Relaxed structures from a DFT study of gaseous Sb(SiMe3)2; name: bis(trimethylsilyl)antimony

They can include metastable forms and fragments. An ion may have rearranged or come apart. Learned potentials proposed many of the starting structures.

The neutral form of Sb(SiMe3)2 (6 C, 18 H, 1 Sb and 2 Si atoms, doublet), relaxed in ωB97X-D3(BJ):
27
pbc="F F F"
Sb -0.368 1.313 1.51
C -2.471 0.199 -1.224
Si -1.819 -0.45 0.412
C -0.912 -2.07 0.132
C -3.269 -0.769 1.559
H -3.042 1.129 -1.075
H -3.144 -0.543 -1.686
H -1.657 0.41 -1.933
H -0.09 -1.962 -0.591
H -0.49 -2.457 1.073
H -1.613 -2.826 -0.262
H -2.927 -1.162 2.53
H -3.832 0.158 1.75
H -3.962 -1.505 1.117
C 2.818 2.382 0.304
Si 1.694 0.895 0.1
C 2.59 -0.631 0.726
C 1.3 0.691 -1.724
H 3.756 2.245 -0.259
H 3.076 2.539 1.364
H 2.331 3.3 -0.062
H 3.516 -0.791 0.148
H 2.866 -0.515 1.785
H 1.97 -1.535 0.635
H 0.699 -0.21 -1.918
H 0.744 1.561 -2.11
H 2.236 0.604 -2.301

The cation of Sb(SiMe3)2 (6 C, 18 H, 1 Sb and 2 Si atoms, charge +1, singlet), relaxed in ωB97X-D3(BJ):
27
pbc="F F F"
Sb 1.175 -0.952 -1.124
C 1.068 2.431 0.063
Si 1.527 0.774 0.778
C 0.494 0.273 2.245
C 3.344 0.659 1.152
H 0.001 2.504 -0.19
H 1.295 3.216 0.805
H 1.656 2.66 -0.841
H 0.748 -0.737 2.6
H 0.718 0.972 3.069
H -0.588 0.323 2.059
H 3.961 0.883 0.267
H 3.607 1.391 1.933
H 3.623 -0.341 1.521
C -2.008 -1.625 -2.794
Si -1.274 -0.827 -1.296
C -2.256 0.586 -0.614
C -0.832 -2.143 0.053
H -3.021 -1.995 -2.568
H -2.094 -0.897 -3.616
H -1.397 -2.47 -3.144
H -2.317 1.398 -1.356
H -1.833 0.995 0.312
H -3.285 0.248 -0.408
H -1.198 -3.122 -0.29
H 0.213 -2.376 0.398
H -1.325 -1.829 0.985

The anion of Sb(SiMe3)2 (6 C, 18 H, 1 Sb and 2 Si atoms, charge -1, singlet), relaxed in ωB97X-D3(BJ):
27
pbc="F F F"
Sb -0.147 1.415 1.567
C -2.543 0.319 -1.055
Si -1.755 -0.207 0.59
C -1.104 -1.962 0.28
C -3.218 -0.419 1.778
H -3.062 1.283 -0.928
H -3.273 -0.431 -1.412
H -1.776 0.458 -1.833
H -0.315 -1.968 -0.489
H -0.674 -2.38 1.204
H -1.918 -2.627 -0.063
H -2.878 -0.843 2.736
H -3.684 0.557 1.992
H -3.99 -1.086 1.352
C 3.041 2.105 0.082
Si 1.696 0.768 0.032
C 2.6 -0.84 0.478
C 1.246 0.582 -1.802
H 3.912 1.826 -0.538
H 3.39 2.26 1.117
H 2.643 3.066 -0.283
H 3.429 -1.047 -0.223
H 3.011 -0.766 1.498
H 1.909 -1.698 0.465
H 0.548 -0.255 -1.961
H 0.761 1.498 -2.173
H 2.15 0.391 -2.409
